Relaxed structures: amorphous Zn47Ga33W20 oxide

A learned potential made each cell by melting and quenching, and DFT then relaxed it at 0 K.

A cell of the glass, with its volume free (Ga12O60W8Zn18), relaxed in r2SCAN+rVV10:
98
Lattice="11.1466 0 0 0 11.1466 0 0 0 11.1466" pbc="T T T"
Zn 3.398 8.307 0.219
O 10.387 5.836 0.358
Zn 8.995 7.053 0.684
Ga 7.772 9.922 0.685
O 4.414 3.221 0.917
O 6.195 10.677 0.941
Ga 0.313 4.552 1.113
O 2.137 5.151 1.166
O 3.385 10.035 1.297
O 7.666 8.135 1.392
O 11.036 1.694 1.606
Ga 5.865 7.448 1.623
O 9.371 10.435 1.553
O 3.891 6.997 1.706
Ga 5.021 10.458 2.276
W 4.2 2.563 2.544
O 6.409 5.911 2.544
O 0.56 6.823 2.546
W 2.311 6.445 2.595
O 2.53 1.996 2.717
O 5.274 1.155 2.84
O 11.133 4.051 2.815
Zn 2.221 10.053 2.918
O 5.582 8.679 3.035
O 0.515 10.704 3.245
Zn 0.661 2.343 3.31
W 9.876 10.491 3.318
O 7.439 3.537 3.596
O 2.476 8.172 3.573
O 8.871 0.849 3.668
O 9.267 8.833 3.678
O 4.627 3.768 3.785
O 9.016 5.789 3.842
W 7.339 5.245 3.95
O 2.55 5.454 4.007
Zn 10.925 5.517 4.013
Zn 7.347 8.754 4.031
O 3.96 10.371 3.997
Ga 4.17 8.536 4.33
Zn 5.791 2.958 5.134
O 7.065 7.103 5.069
O 6.942 10.292 5.087
O 1.07 2.122 5.165
Zn 5.254 0.091 5.315
Ga 8.181 0.506 5.419
O 9.9 10.643 5.394
O 4.072 7.184 5.507
O 4.01 1.693 5.661
O 6.526 4.714 5.669
Zn 2.143 6.772 5.744
O 0.433 5.859 5.756
O 6.69 1.556 6.004
W 2.311 1.509 6.291
Zn 5.568 6.415 6.252
Zn 8.5 7.386 6.276
O 2.053 10.922 6.528
O 4.61 9.721 6.688
O 8.942 5.749 7.132
Ga 9.973 10.315 7.173
Ga 10.691 5.296 7.266
O 8.893 0.754 7.371
O 2.028 7.765 7.393
Zn 7.515 4.546 7.526
O 9.057 8.714 7.47
O 2.191 2.35 7.837
O 10.805 3.499 7.79
Zn 1.762 9.551 7.935
Zn 6.955 1.34 7.981
O 6.053 5.809 8.016
Ga 9.562 2.285 8.348
W 4.97 9.609 8.394
O 0.094 10.28 8.441
O 7.842 2.967 8.491
O 6.512 8.564 8.547
O 5.766 0.033 8.666
O 0.521 5.899 8.74
Ga 2.514 6.696 8.804
O 4.316 7.578 8.806
Zn 1.338 3.824 8.951
O 2.951 4.935 9.197
Ga 8.402 8.487 9.188
O 3.356 9.977 9.288
W 5.865 6.715 9.635
O 10.26 1.433 9.854
O 7.678 6.874 9.997
O 8.389 10.105 10.097
Zn 10.407 10.101 10.224
Ga 0.162 6.876 10.255
O 10.004 8.143 10.294
O 1.9 7.546 10.414
O 5.361 5.408 10.685
O 2.295 1.701 10.782
O 0.524 3.465 10.767
Zn 2.845 11.029 10.853
Zn 3.54 4.527 10.965
O 5.362 8.04 11.029
W 0.478 1.538 11.098
O 0.795 10.821 11.125

A cell of the glass, with its volume free (Ga14O64W8Zn19), relaxed in r2SCAN+rVV10:
105
Lattice="11.2164 0 0 0 11.2164 0 0 0 11.2164" pbc="T T T"
O 8.351 6.449 0.008
W 3.849 0.599 0.071
O 6.459 8.958 0.1
O 2.272 11.146 0.082
O 6.917 1.217 0.2
O 3.746 7.798 0.196
O 10.175 4.421 0.259
O 9.469 8.546 0.829
W 10.762 9.774 0.778
Zn 6.761 10.673 0.962
O 3.807 2.059 1.207
O 0.579 2.203 1.282
Zn 7.166 2.674 1.407
O 5.16 6.015 1.428
O 1.059 9.066 1.385
O 4.739 10.806 1.416
Zn 4.331 4.016 1.46
Zn 5.512 7.976 1.629
Ga 8.696 7.107 1.838
Zn 2.648 8.1 1.79
O 10.171 10.987 1.933
Zn 2.176 2.092 2.2
O 8.285 5.342 2.291
Zn 10.648 1.593 2.582
O 8.714 2.456 2.606
O 5.85 3.43 2.59
O 7.29 8.071 2.617
O 2.623 4.012 2.667
Zn 6.413 5.355 2.722
O 1.893 6.597 2.89
O 7.168 10.897 2.924
O 4.158 8.525 3.02
O 10.151 7.206 3.082
Ga 9.231 4.17 3.285
O 11.14 4.265 3.308
Zn 4.892 10.481 3.34
O 1.778 0.824 3.609
W 1.532 5.073 3.678
Ga 8.273 0.908 3.835
Ga 7.529 9.294 4.044
Zn 5.61 2.415 4.145
O 4.295 0.93 4.344
O 5.596 5.996 4.316
O 10.074 1.287 4.439
Ga 4.823 7.601 4.527
W 10.23 7.588 4.837
O 5.821 9.331 4.844
O 10.987 9.183 4.884
O 8.563 4.478 4.977
O 8.474 7.939 5.038
O 8.669 10.536 5.032
O 7.318 1.86 5.124
O 0.346 6.156 5.072
W 2.6 0.621 5.191
O 2.448 4.722 5.239
Zn 6.771 5.056 5.547
Zn 9.15 2.758 5.713
O 3.126 10.196 5.692
O 5.365 3.491 5.804
O 0.834 0.258 5.972
W 10.246 11.025 5.996
O 4.209 7.745 6.248
Ga 3.639 3.802 6.274
O 2.779 2.052 6.35
Ga 4.768 9.564 6.479
Zn 6.183 1.839 6.729
O 10.615 3.547 6.696
Ga 10.998 5.279 6.67
O 9.923 6.81 6.688
O 5.427 0.082 7.018
O 9.576 1.134 7.039
O 6.823 6.215 7.055
O 10.194 9.83 7.299
Ga 8.389 6.794 7.719
Zn 5.193 6.972 7.817
O 1.062 5.501 7.946
O 3.599 3.935 8.082
Zn 10.409 2.512 8.315
O 5.361 9.003 8.252
Zn 2.316 2.463 8.505
O 6.3 2.446 8.619
Ga 6.086 10.695 8.621
O 9.034 5.401 8.845
O 8.325 8.258 8.853
Zn 9.324 9.922 9.008
O 3.479 6.678 9.061
O 7.788 11.182 9.055
O 0.721 2.43 9.362
Ga 4.819 3.28 9.35
W 1.742 6.256 9.428
O 8.994 2.862 9.616
O 5.982 6.678 9.694
Ga 7.592 1.693 9.775
O 3.721 1.811 9.785
O 0.817 7.66 9.84
O 4.876 10.802 10.034
Zn 4.56 8.87 10.104
Ga 7.358 7.73 10.308
O 10.63 10.424 10.33
W 8.74 4.681 10.496
O 4.407 4.345 10.748
O 1.638 5.08 10.767
Ga 4.632 6.165 10.837
Zn 0.613 3.355 11.029
O 7.21 3.961 11.104

A cell of the glass, with its volume free (Ga12O60W8Zn18), relaxed in r2SCAN+rVV10:
98
Lattice="10.827 0 0 0 10.827 0 0 0 10.827" pbc="T T T"
O 9.781 3.717 0.01
O 7.233 2.975 0.051
O 4.16 9.824 0.287
W 3.367 3.361 0.413
Zn 8.199 4.671 0.509
O 5.529 7.217 0.545
O 2.286 7.766 0.542
O 10.133 9.088 0.522
O 8.381 0.791 0.642
Ga 6.517 1.364 0.734
O 8.576 6.632 0.726
Zn 1.603 5.974 0.753
Ga 3.287 0.481 0.931
O 4.617 1.893 0.881
Ga 4.014 8.172 1.089
O 1.46 10.593 1.075
Ga 8.836 10.105 1.5
Ga 7.124 7.224 1.732
O 7.366 9.079 1.836
O 7.002 5.134 2.021
O 2.907 3.618 2.092
Zn 1.432 8.632 2.085
O 1.08 6.631 2.566
Ga 0.834 0.491 2.747
O 6.683 0.878 2.674
O 4.236 5.782 2.699
O 3.057 0.663 2.835
O 9.806 0.024 2.895
O 3.461 8.488 2.865
O 5.231 3.236 3.215
W 5.693 4.915 3.239
O 0.925 2.21 3.3
O 9.835 4.837 3.373
O 6.373 7.213 3.483
Zn 3.308 2.445 3.647
O 8.623 2.523 3.583
O 9.452 7.829 3.632
Zn 6.44 9.278 3.555
O 1.187 9.695 3.713
W 10.559 6.429 3.787
Ga 10.329 3.106 3.924
Ga 3.228 10.039 4.019
Zn 3.774 7.078 4.127
W 7.615 1.144 4.207
Zn 10.004 9.598 4.403
O 5.039 10.036 4.533
O 7.953 10.206 4.684
O 6.131 5.027 5.042
O 3.082 5.579 5.239
O 6.441 1.834 5.326
O 0.366 6.448 5.384
Zn 6.433 6.919 5.482
O 3.413 2.462 5.553
O 10.811 3.4 5.69
O 9.073 1.46 5.897
O 4.619 7.499 5.891
O 2.789 10.201 5.863
Zn 6.163 3.591 6.313
O 7.915 7.718 6.319
Zn 4.712 9.336 6.346
Zn 1.763 3.157 6.414
O 10.269 9.526 6.408
O 8.218 4.101 6.584
Ga 3.531 0.997 6.672
W 9.385 2.858 6.995
W 3.331 6.006 6.962
Zn 1.298 10.097 7.134
W 8.712 9.003 7.24
O 1.83 1.283 7.42
O 2.293 7.4 7.364
O 7.638 10.345 7.521
O 2.506 4.566 7.621
O 4.779 10.791 7.604
O 5.088 5.736 7.706
O 5.597 2.764 7.873
Zn 6.574 1.106 8.133
O 0.006 3.349 8.163
O 8.479 2.142 8.468
O 5.869 8.21 8.81
O 9.115 8.29 8.829
O 1.24 9.479 8.97
Zn 1.181 1.946 9.072
Zn 1.878 7.693 9.317
Zn 6.163 3.624 9.426
Zn 5.101 9.978 9.423
W 5.424 6.607 9.45
O 3.612 6.655 9.525
Zn 0.133 4.599 9.617
O 6.891 5.529 9.594
O 10.534 1.01 9.839
O 6.256 0.514 9.945
O 0.305 6.505 9.989
Ga 9.035 2.088 10.322
O 2.556 1.819 10.445
Ga 9.674 7.522 10.439
Ga 0.421 10.278 10.377
O 1.914 4.36 10.586
O 4.676 4.423 10.615

A cell of the glass, with its volume free (Ga14O60W7Zn18), relaxed in r2SCAN+rVV10:
99
Lattice="10.8551 0 0 0 10.8551 0 0 0 10.8551" pbc="T T T"
O 8.462 8.072 0.054
W 2.343 10.539 0.338
Zn 4.973 8.192 0.62
O 7.382 5.416 0.687
O 8.782 10.812 0.678
W 9.301 1.681 0.807
O 7.842 2.689 0.879
Ga 1.108 6.177 1.038
O 10.002 6.109 1.15
O 3.747 0.305 1.29
O 6.4 9.453 1.337
O 0.906 10.379 1.368
Ga 4.515 2.088 1.463
O 5.468 3.811 1.738
O 2.793 2.695 1.833
Zn 8.525 9.182 1.753
O 4.184 7.096 1.889
Zn 5.309 5.686 2.225
O 10.255 2.083 2.257
O 1.094 4.686 2.386
O 1.309 7.289 2.534
O 5.749 1.494 2.773
Ga 6.141 10.543 2.772
Zn 0.698 9.205 2.966
O 9.728 8.511 3.114
Zn 10.377 6.572 3.156
W 2.149 3.575 3.297
Ga 6.326 3.277 3.405
Zn 3.075 7.636 3.472
O 7.852 10.282 3.52
Zn 9.824 3.478 3.587
O 2.4 9.526 3.728
O 6.303 5.161 3.795
O 3.35 4.696 3.952
O 9.441 5.245 4.005
O 7.989 2.854 4.105
O 5.056 9.978 4.151
O 3.151 1.859 4.316
Ga 3.39 10.842 4.397
Zn 8.076 0.991 4.517
O 0.786 3.135 4.478
O 7.109 7.729 4.601
Ga 8.604 8.787 4.608
Zn 7.848 5.863 4.844
O 10.016 1.049 5.127
O 5.273 3.198 5.143
O 4.253 7.328 5.067
Zn 5.003 5.381 5.215
Ga 5.608 8.557 5.256
O 1.697 7.007 5.626
O 9.599 7.33 5.576
O 0.302 9.381 5.574
W 3.994 2.348 6.123
O 3.73 0.473 6.243
O 7.135 1.285 6.216
Zn 7.843 3.076 6.18
O 8.728 9.728 6.205
Zn 0.643 2.921 6.419
W 10.441 -0.001 6.469
W 0.27 7.559 6.495
O 2.584 3.335 6.588
O 7.547 4.922 6.61
Zn 3.435 6.876 6.873
O 6.009 9.341 6.92
O 1.106 0.845 7.037
O 9.761 3.267 7.103
O 4.955 5.638 7.111
Ga 7.439 10.645 7.229
O 0.024 6.019 7.529
O 4.858 2.342 7.713
Zn 9.157 5.082 7.744
O 3.188 8.769 7.828
Zn 2.646 0.014 7.93
O 9.365 0.479 7.888
O 0.528 8.666 7.97
Ga 6.376 5.106 8.204
Ga 4.902 9.224 8.425
O 2.493 6.299 8.538
Zn 8.933 2.353 8.643
O 6.99 0.167 9.011
O 7.249 3.365 9.006
O 7.82 6.225 8.979
Ga 5.522 1.319 9.111
Ga 1.969 8.061 9.146
O 4.244 10.839 9.083
Ga 0.77 5.63 9.293
O 9.88 5.045 9.702
O 1.773 0.564 9.786
O 5.352 4.979 9.827
Zn 3.553 5.204 9.84
O 5.727 8.328 9.755
O 10.137 2.126 10.172
O 0.722 7.267 10.303
Zn 7.193 9.573 10.312
O 5.276 2.216 10.647
O 1.872 4.903 10.677
W 8.684 6.258 10.673
O 2.854 8.873 10.667
Ga 6.446 3.733 10.783

A cell of the glass, with its volume free (Ga12O60W8Zn18), relaxed in r2SCAN+rVV10:
98
Lattice="10.9116 0 0 0 10.9116 0 0 0 10.9116" pbc="T T T"
Zn 9.384 4.78 0.079
O 0.484 8.277 0.122
Zn 10.815 0.47 0.153
O 3.196 3.098 0.166
Zn 3.859 5.001 0.152
O 1.899 10.797 0.156
O 5.602 7.331 0.323
O 8.143 6.418 0.372
Zn 1.368 3.495 0.823
O 0.214 5.049 0.87
Ga 9.802 8.731 0.887
W 3.526 10.862 0.855
O 6.254 2.507 1.315
O 4.017 9.204 1.38
O 9.869 10.46 1.473
O 7.043 10.096 1.724
Zn 4.372 2.878 1.85
O 4.673 4.817 1.86
O 8.659 4.448 1.991
O 3.406 1.058 2.249
Ga 8.211 6.236 2.275
Zn 5.845 8.781 2.427
Ga 7.515 3.092 2.489
O 9.335 7.777 2.468
O 8.754 1.774 2.7
Ga 8.42 10.879 2.672
O 1.459 3.297 2.808
O 6.554 6.983 2.861
Zn 10.324 2.783 3.304
Ga 5.506 5.519 3.265
O 0.615 1.255 3.732
O 1.675 9.603 3.685
O 6.766 4.051 3.913
O 4.807 9.778 3.852
O 3.978 2.936 3.951
O 9.515 9.866 4.029
W 2.265 2.311 4.164
O 8.795 6.138 4.22
O 7.186 0.152 4.43
O 3.272 7.702 4.512
W 9.167 7.996 4.479
Ga 0.281 10.555 4.469
W 3.245 9.516 4.63
O 2.871 0.668 4.96
O 9.554 3.375 4.98
O 4.913 5.466 4.978
Ga 8.211 4.571 5.116
Zn 5.277 3.546 5.386
O 7.697 8.297 5.393
O 1.651 3.112 5.614
O 10.475 7.835 5.614
Ga 4.132 6.823 5.858
W 6.993 0.535 6.139
O 6.592 2.265 6.19
O 0.541 10.715 6.285
Zn 10.781 3.519 6.464
O 3.331 9.552 6.469
O 7.351 5.062 6.634
O 10.623 5.422 6.762
O 2.725 6.109 6.832
Zn 2.366 0.362 6.903
Zn 7.121 7.01 6.927
O 8.546 0.208 6.976
O 4.079 3.508 6.959
O 5.278 7.673 6.983
O 5.692 10.575 7.019
Ga 10.288 0.292 7.6
O 10.474 2.166 7.839
W 10.462 6.875 7.802
O 8.834 7.611 7.8
W 3.153 4.711 7.878
O 0.894 8.024 7.992
Ga 4.794 9.17 7.993
Zn 6.856 4.298 8.335
O 2.707 1.263 8.465
O 1.665 4.08 8.619
O 6.813 6.257 8.909
Zn 1.211 2.192 9.095
O 4.272 5.29 9.12
O 5.746 2.954 9.179
O 10.866 10.619 9.208
O 6.297 9.021 9.286
O 3.436 9.154 9.268
Zn 4.091 2.089 9.441
O 10.508 6.097 9.442
Zn 1.423 9.328 9.402
Zn 9.408 2.321 9.467
O 8.193 3.788 9.847
O 8.02 1.092 10.13
W 7.033 7.477 10.175
Ga 6.892 2.49 10.504
O 8.438 8.77 10.534
O 4.784 0.578 10.659
O 0.108 2.34 10.692
Zn 3.788 7.93 10.695
Zn 7.252 10.377 10.663
Ga 0.85 6.49 10.904
O 2.646 6.465 10.901

A cell of the glass, with its volume free (Ga12O60W8Zn18), relaxed in r2SCAN+rVV10:
98
Lattice="11.333 0 0 0 11.333 0 0 0 11.333" pbc="T T T"
O 9.888 10.093 0.162
O 10.524 5.121 0.523
Ga 2.955 10.576 0.635
O 0.668 7.764 0.663
O 6.727 3.329 0.817
O 9.382 7.461 0.786
O 1.297 11.254 0.997
O 4.161 2.613 1.089
O 7.466 9.742 1.061
W 0.251 6.235 1.475
Ga 10.85 10.921 1.495
O 6.604 0.922 1.855
O 1.76 5.433 1.94
W 8.691 8.688 1.871
Zn 5.928 10.391 2.007
W 5.704 2.454 2.087
O 3.982 10.153 2.062
Zn 1.423 1.328 2.342
O 10.755 1.049 2.54
O 9.977 9.631 2.798
O 7.768 7.8 3.044
O 10.807 6.531 3.061
O 6.174 3.714 3.247
O 1.949 2.69 3.413
Zn 2.174 4.508 3.59
O 4.764 1.504 3.738
Ga 4.062 10.969 3.78
O 2.211 -0.001 3.927
O 5.778 10.187 3.909
Zn 10.521 1.061 4.409
Zn 5.483 4.777 4.61
O 0.148 8.222 4.814
Zn 1.364 9.839 4.814
O 3.569 4.729 4.869
O 0.405 4.857 4.88
O 8.615 1.099 5.022
Zn 2.163 1.708 5.025
Zn 7.472 7.557 5.033
Zn 9.848 9.491 4.964
W 10.923 6.524 5.149
O 9.192 6.458 5.228
O 6.223 6.278 5.349
Zn 6.932 10.543 5.353
O 11.105 10.771 5.439
O 2.868 8.885 5.52
Ga 5.08 1.618 5.592
O 8.186 9.185 5.612
O 0.33 1.917 5.823
O 6.365 3.167 5.794
O 9.304 3.606 5.791
O 4.124 11.141 5.791
W 8.027 2.417 6.114
Ga 11.316 3.653 6.371
O 6.511 0.763 6.462
O 3.552 2.278 6.464
Ga 3.217 4.209 6.589
O 5.458 8.711 6.575
W 3.939 9.546 6.805
O 11.329 6.491 6.919
Zn 5.423 6.579 6.971
Zn 0.23 0.288 7.089
O 1.566 3.981 7.314
O 4.093 5.412 7.643
O 1.918 10.83 7.74
O 8.278 2.073 7.868
Zn 3.112 1.062 8.073
O 10.462 3.667 8.069
O 3.233 8.322 8.146
O 4.462 10.821 8.294
Zn 6.515 0.772 8.396
O 10.64 0.914 8.618
O 6.394 6.985 8.628
Ga 0.109 6.696 8.735
Zn 3.117 6.395 8.963
Ga 1.953 9.445 9.018
O 0.39 8.55 9.051
Zn 1.58 3.789 9.308
W 10.068 2.447 9.359
O 2.924 2.377 9.474
O 5.873 2.266 9.621
O 1.431 5.736 9.566
O 9.831 6.829 9.599
O 6.791 10.717 9.654
O 8.689 3.952 9.97
Ga 5.001 10.216 10.011
W 5.952 6.918 10.324
O 0.104 2.846 10.397
O 4.44 6.014 10.445
O 8.747 1.508 10.515
O 3.034 9.512 10.48
Ga 4.298 2.053 10.622
Ga 7.365 2.795 10.557
Zn 10.6 8.475 10.638
Ga 9.084 5.604 10.721
Zn 8.259 10.947 10.795
O 5.575 8.593 10.855
O 4.343 0.261 11.11
O 7.316 6.114 11.203
